Relaxed structures: Pm-3m CoAl(110) on P213 PtAl(110)

3 cells of CoAl(110) on 1 of PtAl(110), with [1-11] along [001]; the film is strained by −0.2% and −0.2% in the plane and +0.2% along its normal. The learned potential PET-MAD placed the film on the substrate, for up to three pairs of terminations. DFT then relaxed up to 6 Å on each side of the interface, with the rest of the substrate held and the rest of the film rigid, and the same atoms of each slab alone.

The interface (34 Al, 18 Co and 16 Pt atoms), relaxed in r2SCAN+rVV10:
68
Lattice="4.8691 0 0 0 6.886 0 0 0 38.4" pbc="T T F"
Pt 2.029 5.032 6.897
Al 4.446 4.476 7.329
Pt 2.906 2.414 7.447
Al 0.444 1.681 7.895
Al 2.919 0.04 8.237
Pt 0.426 6.256 8.968
Al 1.976 4.077 9.125
Pt 4.441 3.443 9.761
Pt 1.951 1.698 10.124
Al 4.391 1.06 10.739
Pt 2.896 5.829 10.726
Al 0.472 5.186 11.411
Al 2.895 3.44 11.833
Al 1.976 0.648 12.477
Pt 0.463 2.789 12.477
Pt 4.407 0 13.131
Pt 1.972 5.165 13.545
Pt 2.897 2.376 14.199
Al 4.411 4.516 14.199
Al 0.467 1.726 14.848
Al 2.889 0.002 15.255
Al 1.971 4.081 15.935
Pt 0.47 6.211 15.88
Pt 4.391 3.455 16.614
Pt 1.972 1.757 16.967
Al 4.392 1.099 17.487
Pt 2.895 5.78 17.586
Al 0.563 5.106 18.339
Al 3.089 3.594 19.048
Al 1.905 0.477 19.322
Pt 0.696 2.77 19.383
Pt 4.343 0.013 19.68
Co 4.072 3.875 21.439
Co 2.466 1.574 21.47
Al 1.639 3.902 21.468
Al 0.026 1.6 21.553
Al 3.215 6.108 21.638
Co 0.866 6.189 21.633
Al 1.658 0.448 23.526
Co 0.855 2.729 23.524
Al 3.283 2.732 23.473
Al 0.026 5.005 23.507
Co 4.082 0.443 23.557
Co 2.457 4.999 23.552
Al 0.034 1.582 25.521
Co 2.469 1.581 25.516
Al 1.653 3.866 25.525
Co 4.086 3.869 25.51
Co 0.842 6.165 25.515
Al 3.277 6.166 25.523
Al 1.655 0.428 27.518
Co 4.09 0.428 27.508
Co 0.844 2.724 27.508
Al 3.278 2.724 27.518
Al 0.032 5.019 27.518
Co 2.467 5.019 27.508
Al 0.033 1.577 29.513
Co 2.467 1.576 29.467
Al 1.656 3.872 29.513
Co 4.09 3.872 29.467
Co 0.844 6.167 29.467
Al 3.279 6.168 29.513
Co 4.092 0.429 31.405
Co 0.846 2.724 31.405
Co 2.469 5.019 31.405
Al 1.656 0.432 31.567
Al 3.279 2.727 31.567
Al 0.033 5.022 31.567

The strained slab of Pm-3m CoAl(110) alone (18 Al and 18 Co atoms), relaxed in r2SCAN+rVV10:
36
Lattice="4.8691 0 0 0 6.886 0 0 0 24" pbc="T T F"
Al 0.051 1.566 6.902
Al 1.673 3.861 6.902
Al 3.297 6.157 6.902
Co 2.485 1.566 7.097
Co 4.108 3.861 7.097
Co 0.862 6.156 7.097
Al 1.673 0.418 8.996
Co 4.108 0.418 9.021
Co 0.862 2.713 9.021
Al 3.296 2.713 8.996
Al 0.05 5.008 8.996
Co 2.485 5.008 9.021
Al 0.05 1.565 10.992
Co 2.485 1.565 11.003
Al 1.673 3.861 10.992
Co 4.108 3.861 11.003
Co 0.862 6.156 11.003
Al 3.296 6.156 10.992
Al 1.673 0.417 12.997
Co 4.108 0.417 12.987
Co 0.862 2.713 12.987
Al 3.296 2.713 12.997
Al 0.05 5.008 12.997
Co 2.485 5.008 12.987
Co 2.485 1.565 14.946
Co 4.108 3.86 14.946
Co 0.862 6.156 14.946
Al 0.05 1.566 14.992
Al 1.673 3.861 14.992
Al 3.296 6.156 14.992
Co 4.109 0.417 16.884
Co 0.863 2.713 16.884
Co 2.486 5.008 16.884
Al 1.674 0.42 17.046
Al 3.297 2.716 17.046
Al 0.051 5.011 17.046

The interface (34 Al, 18 Co and 16 Pt atoms), relaxed in r2SCAN+rVV10:
68
Lattice="4.8691 0 0 0 6.886 0 0 0 38.4" pbc="T T F"
Al 2.973 6.801 6.925
Pt 0.542 6.176 7.45
Al 1.927 4.067 7.473
Pt 4.331 3.518 8.069
Pt 1.967 1.733 8.322
Al 4.431 1.143 8.979
Pt 2.909 5.836 9.234
Al 0.453 5.156 9.787
Al 2.903 3.401 10.159
Al 1.956 0.667 10.806
Pt 0.482 2.771 10.831
Pt 4.402 0.015 11.478
Pt 1.965 5.157 11.908
Pt 2.897 2.376 12.536
Al 4.411 4.516 12.536
Al 0.458 1.722 13.184
Al 2.893 0 13.61
Al 1.976 4.091 14.258
Pt 0.463 6.232 14.258
Pt 4.392 3.45 14.88
Pt 1.972 1.709 15.34
Al 4.398 1.052 15.99
Pt 2.906 5.818 15.966
Al 0.486 5.225 16.668
Al 2.876 3.488 17.04
Pt 0.46 2.838 17.522
Al 2.029 0.569 17.756
Pt 4.451 6.847 18.456
Pt 1.937 5.15 18.914
Pt 3.105 2.303 19.387
Al 4.34 4.534 19.427
Al 0.694 1.931 19.734
Al 0.828 5.858 21.299
Al 2.331 3.546 21.435
Co 3.246 5.766 21.451
Al 3.98 1.145 21.558
Co 4.78 3.462 21.564
Co 1.608 1.227 21.661
Al 2.415 0.012 23.5
Co 4.853 0.02 23.487
Al 0.754 2.346 23.534
Co 3.193 2.345 23.539
Co 1.553 4.636 23.466
Al 3.993 4.639 23.471
Co 1.576 1.178 25.498
Al 4.013 1.184 25.487
Al 2.38 3.488 25.488
Co 4.816 3.491 25.499
Al 0.767 5.773 25.485
Co 3.202 5.774 25.486
Al 2.387 0.039 27.491
Co 4.822 0.039 27.481
Al 0.764 2.334 27.491
Co 3.199 2.335 27.481
Co 1.576 4.63 27.481
Al 4.01 4.63 27.491
Co 1.576 1.187 29.44
Co 4.822 3.482 29.44
Co 3.199 5.777 29.44
Al 4.01 1.186 29.485
Al 2.387 3.481 29.485
Al 0.764 5.777 29.485
Co 4.823 0.039 31.377
Co 3.2 2.334 31.377
Co 1.577 4.63 31.377
Al 2.388 0.036 31.54
Al 0.764 2.331 31.54
Al 4.011 4.627 31.54

The interface (34 Al, 18 Co and 16 Pt atoms), relaxed in r2SCAN+rVV10:
68
Lattice="4.8691 0 0 0 6.886 0 0 0 38.4" pbc="T T F"
Al 0.176 1.624 6.917
Al 2.868 6.818 7.237
Pt 0.451 6.193 7.706
Al 1.899 4.099 7.838
Pt 4.299 3.482 8.276
Pt 1.957 1.753 8.797
Al 4.382 1.108 9.542
Pt 2.902 5.826 9.549
Al 0.438 5.159 10.151
Al 2.92 3.44 10.546
Al 1.956 0.656 11.227
Pt 0.471 2.801 11.211
Pt 4.403 0.01 11.882
Pt 1.972 5.165 12.277
Pt 2.897 2.376 12.931
Al 4.411 4.516 12.931
Al 0.458 1.722 13.579
Al 2.893 0 14.004
Al 1.967 4.094 14.647
Pt 0.449 6.241 14.676
Pt 4.4 3.437 15.261
Pt 1.946 1.694 15.702
Al 4.373 1.058 16.426
Pt 2.883 5.836 16.407
Al 0.456 5.179 17.029
Al 2.861 3.461 17.334
Pt 0.478 2.775 17.964
Al 1.927 0.627 18.231
Pt 4.388 0.004 18.906
Pt 1.97 5.167 19.174
Pt 2.975 2.44 19.575
Al 4.459 4.484 19.615
Al 4.697 1.316 21.241
Al 1.447 3.585 21.404
Al 3.024 5.921 21.428
Co 0.589 5.892 21.491
Co 2.228 1.301 21.659
Co 3.877 3.579 21.708
Al 1.392 0.129 23.507
Co 3.846 0.15 23.475
Co 0.594 2.434 23.5
Co 2.226 4.736 23.496
Al 4.68 4.767 23.521
Al 3.025 2.428 23.561
Co 2.22 1.286 25.512
Al 4.657 1.29 25.491
Al 1.406 3.587 25.492
Co 3.844 3.592 25.511
Co 0.602 5.885 25.508
Al 3.036 5.886 25.487
Al 1.41 0.145 27.503
Co 3.845 0.145 27.492
Co 0.599 2.44 27.492
Al 3.033 2.44 27.503
Co 2.222 4.735 27.492
Al 4.656 4.736 27.503
Co 2.222 1.293 29.451
Al 4.657 1.293 29.497
Al 1.411 3.589 29.497
Co 3.845 3.588 29.451
Co 0.599 5.883 29.451
Al 3.034 5.884 29.497
Co 3.847 0.145 31.389
Co 0.6 2.44 31.389
Co 2.223 4.736 31.389
Al 1.411 0.148 31.551
Al 3.034 2.443 31.551
Al 4.657 4.739 31.551
